Relaxed crystal structures

CrV3O6 (R3), relaxed in r2SCAN+U:
{"group": "R3", "cell": {"a": 5.014, "c": 13.857}, "sites": [["Cr", "3a", 0, 0, 0.347], ["V", "3a", 0, 0, 0.1484], ["V", "3a", 0, 0, 0.6482], ["V", "3a", 0, 0, 0.8495], ["O", "9b", 0.3063, 0.0042, 0.2507], ["O", "9b", 0.695, 0.0022, 0.7492]]}
